Relaxed crystal structures

Re3Se7Br7 (P31c), relaxed in r2SCAN+rVV10:
{"group": "P31c", "cell": {"a": 9.497, "c": 23.631}, "sites": [["Re", "6c", 0.0289, 0.1784, 0], ["Re", "6c", 0.1534, 0.6357, 0.2376], ["Se", "2a", 0, 0, 0.0801], ["Se", "2b", "1/3", "2/3", 0.1574], ["Se", "6c", 0.0358, 0.8188, 0.4251], ["Se", "6c", 0.0553, 0.3303, 0.224], ["Se", "6c", 0.054, 0.7189, 0.5132], ["Se", "6c", 0.1536, 0.4489, 0.3122], ["Br", "2a", 0, 0, 0.3316], ["Br", "2b", "1/3", "2/3", 0.4058], ["Br", "6c", 0.0402, 0.3648, 0.0806], ["Br", "6c", 0.0458, 0.659, 0.6591], ["Br", "6c", 0.0906, 0.437, 0.9437], ["Br", "6c", 0.1032, 0.677, 0.7965]]}

Tl5Re6Se8Cl7 (R3c), relaxed in r2SCAN+rVV10:
{"group": "R3c", "cell": {"a": 9.406, "c": 51.831}, "sites": [["Tl", "6a", 0, 0, 0], ["Tl", "6a", 0, 0, 0.1947], ["Tl", "18b", -0.0005, 0.3058, 0.0972], ["Re", "18b", 0.0322, 0.1735, 0.8679], ["Re", "18b", 0.1735, 0.032, 0.3267], ["Se", "6a", 0, 0, 0.2873], ["Se", "6a", 0, 0, 0.4073], ["Se", "18b", 0.0051, 0.3972, 0.7006], ["Se", "18b", 0.0633, 0.3382, 0.8274], ["Cl", "6a", 0, 0, 0.094], ["Cl", "18b", 0.0102, 0.2662, 0.965], ["Cl", "18b", 0.0792, 0.401, 0.8963]]}

Na2Re3Se6 (C2/c), relaxed in r2SCAN+rVV10:
{"group": "C2/c", "cell": {"a": 16.467, "b": 9.982, "c": 11.956, "beta": 92.71}, "sites": [["Na", "4e", 0, 0.0795, 0.25], ["Na", "4e", 0, 0.7194, 0.25], ["Na", "8f", 0.1176, 0.2775, 0.0055], ["Re", "8f", 0.1585, 0.3504, 0.4677], ["Re", "8f", 0.2045, 0.1079, 0.4173], ["Re", "8f", 0.2042, 0.1838, 0.6285], ["Se", "8f", 0.0298, 0.4817, 0.4113], ["Se", "8f", 0.0711, 0.1486, 0.5133], ["Se", "8f", 0.1363, 0.0968, 0.8089], ["Se", "8f", 0.1605, 0.2724, 0.2661], ["Se", "8f", 0.1607, 0.4193, 0.6695], ["Se", "8f", 0.2491, 0.0482, 0.0742]]}

Re3Se4Br (P21/c), relaxed in r2SCAN+rVV10:
{"group": "P2_1/c", "cell": {"a": 6.6, "b": 11.917, "c": 11.191, "beta": 115.36}, "sites": [["Re", "4e", 0.0287, 0.1407, 0.4376], ["Re", "4e", 0.0366, 0.0663, 0.6576], ["Re", "4e", 0.3037, 0.52, 0.0641], ["Se", "4e", 0.2346, 0.7168, 0.9749], ["Se", "4e", 0.2651, 0.0582, 0.332], ["Se", "4e", 0.3044, 0.5896, 0.2758], ["Se", "4e", 0.3602, 0.1755, 0.6572], ["Br", "4e", 0.097, 0.15, 0.8862]]}

CsOsRe2Se4Cl3 (Cc), relaxed in r2SCAN+rVV10:
{"group": "Cc", "cell": {"a": 9.82, "b": 17.092, "c": 14.113, "beta": 90.55}, "sites": [["Cs", "4a", 0, 0.0008, 0], ["Cs", "4a", 0.0044, 0.3335, 0.7477], ["Os", "4a", 0.08, 0.2573, 0.1715], ["Os", "4a", 0.4254, 0.0899, 0.8257], ["Re", "4a", 0.0766, 0.4105, 0.1746], ["Re", "4a", 0.1553, 0.3324, 0.3241], ["Re", "4a", 0.3485, 0.1667, 0.6727], ["Re", "4a", 0.4253, 0.2431, 0.8225], ["Se", "4a", 0.0019, 0.3344, 0.0312], ["Se", "4a", 0.0025, 0.3326, 0.4658], ["Se", "4a", 0.1496, 0.4795, 0.3258], ["Se", "4a", 0.1481, 0.1846, 0.3191], ["Se", "4a", 0.2075, 0.1642, 0.8221], ["Se", "4a", 0.2961, 0.3348, 0.1745], ["Se", "4a", 0.3497, 0.0196, 0.6782], ["Se", "4a", 0.3594, 0.3144, 0.6716], ["Cl", "4a", 0.1709, 0.4855, 0.5817], ["Cl", "4a", 0.1458, 0.1708, 0.5764], ["Cl", "4a", 0.1873, 0.1594, 0.0765], ["Cl", "4a", 0.3181, 0.3424, 0.916], ["Cl", "4a", 0.3592, 0.3277, 0.4186], ["Cl", "4a", 0.3311, 0.012, 0.4219]]}

CsRe6Se8I3 (P21/c), relaxed in r2SCAN+rVV10:
{"group": "P2_1/c", "cell": {"a": 6.58, "b": 19.73, "c": 16.41, "beta": 106.79}, "sites": [["Cs", "4e", 0.04, 0.0212, 0.2514], ["Re", "4e", 0.17, 0.7375, 0.4581], ["Re", "4e", 0.2532, 0.2418, 0.4599], ["Re", "4e", 0.4184, 0.6684, 0.0441], ["Re", "4e", 0.4556, 0.7047, 0.5995], ["Re", "4e", 0.4617, 0.7086, 0.8988], ["Re", "4e", 0.5015, 0.1642, 0.046], ["Se", "4e", 0.1415, 0.6416, 0.9054], ["Se", "4e", 0.151, 0.7218, 0.1079], ["Se", "4e", 0.211, 0.617, 0.5103], ["Se", "4e", 0.2252, 0.1374, 0.9072], ["Se", "4e", 0.2211, 0.6987, 0.3189], ["Se", "4e", 0.2342, 0.2177, 0.1098], ["Se", "4e", 0.2933, 0.1213, 0.5115], ["Se", "4e", 0.3037, 0.2025, 0.321], ["I", "4e", 0.3604, 0.544, 0.1116], ["I", "4e", 0.4436, 0.0403, 0.1149], ["I", "4e", 0.4642, 0.6346, 0.7509]]}

TlRe6Se8Cl3 (P-1), relaxed in r2SCAN+rVV10:
{"group": "P-1", "cell": {"a": 8.986, "b": 8.876, "c": 11.078, "alpha": 90.18, "beta": 109.46, "gamma": 94.83}, "sites": [["Tl", "2i", 0.0442, 0.3412, 0.1397], ["Re", "2i", 0.1387, 0.0521, 0.6501], ["Re", "2i", 0.2999, 0.2644, 0.8148], ["Re", "2i", 0.3032, 0.2678, 0.5801], ["Re", "2i", 0.3905, 0.9916, 0.8381], ["Re", "2i", 0.3934, 0.9909, 0.6035], ["Re", "2i", 0.4401, 0.7962, 0.2321], ["Se", "2i", 0.0602, 0.3192, 0.6311], ["Se", "2i", 0.1408, 0.0485, 0.8785], ["Se", "2i", 0.1574, 0.0571, 0.4187], ["Se", "2i", 0.2288, 0.7888, 0.676], ["Se", "2i", 0.3668, 0.0662, 0.2123], ["Se", "2i", 0.4435, 0.7812, 0.46], ["Se", "2i", 0.447, 0.7815, 0.0073], ["Se", "2i", 0.4655, 0.4665, 0.7443], ["Cl", "2i", 0.1647, 0.6988, 0.1582], ["Cl", "2i", 0.2351, 0.4404, 0.9528], ["Cl", "2i", 0.2463, 0.4466, 0.4143]]}

Tl2Re3Se6 (C2/c), relaxed in r2SCAN+rVV10:
{"group": "C2/c", "cell": {"a": 17.306, "b": 9.919, "c": 12.254, "beta": 90.66}, "sites": [["Tl", "4e", 0, 0.0959, 0.25], ["Tl", "4e", 0, 0.717, 0.25], ["Tl", "8f", 0.1043, 0.2503, 0.4869], ["Re", "8f", 0.1607, 0.3474, 0.0242], ["Re", "8f", 0.2064, 0.1771, 0.8734], ["Re", "8f", 0.21, 0.108, 0.0812], ["Se", "8f", 0.0368, 0.4734, 0.0814], ["Se", "8f", 0.0821, 0.1354, 0.9778], ["Se", "8f", 0.1438, 0.0837, 0.6941], ["Se", "8f", 0.1605, 0.4126, 0.826], ["Se", "8f", 0.1687, 0.2774, 0.2222], ["Se", "8f", 0.2444, 0.4479, 0.5664]]}

ReSeS (P-1), relaxed in r2SCAN+rVV10:
{"group": "P-1", "cell": {"a": 6.462, "b": 6.565, "c": 7.142, "alpha": 62.73, "beta": 75.3, "gamma": 61.52}, "sites": [["Re", "2i", 0.0097, 0.2859, 0.0022], ["Re", "2i", 0.4373, 0.3127, 0.0103], ["Se", "2i", 0.1296, 0.3016, 0.2969], ["Se", "2i", 0.3669, 0.1759, 0.7684], ["S", "2i", 0.1763, 0.8182, 0.1792], ["S", "2i", 0.329, 0.7191, 0.7558]]}

MoRe2Se4 (P1), relaxed in r2SCAN+rVV10:
{"group": "P1", "cell": {"a": 6.67, "b": 6.673, "c": 6.674, "alpha": 93.88, "beta": 93.47, "gamma": 93.85}, "sites": [["Mo", "1a", 0, 0, 0], ["Mo", "1a", 0.3066, 0.8239, 0.8634], ["Re", "1a", 0.0881, 0.4737, 0.8231], ["Re", "1a", 0.1305, 0.6892, 0.1721], ["Re", "1a", 0.7806, 0.6506, 0.9589], ["Re", "1a", 0.9558, 0.7831, 0.649], ["Se", "1a", 0.1714, 0.1132, 0.6754], ["Se", "1a", 0.2705, 0.607, 0.5322], ["Se", "1a", 0.3352, 0.0207, 0.2045], ["Se", "1a", 0.4169, 0.4986, 0.0399], ["Se", "1a", 0.6701, 0.9648, 0.7853], ["Se", "1a", 0.7537, 0.449, 0.6249], ["Se", "1a", 0.8134, 0.8629, 0.2898], ["Se", "1a", 0.9141, 0.3644, 0.1416]]}
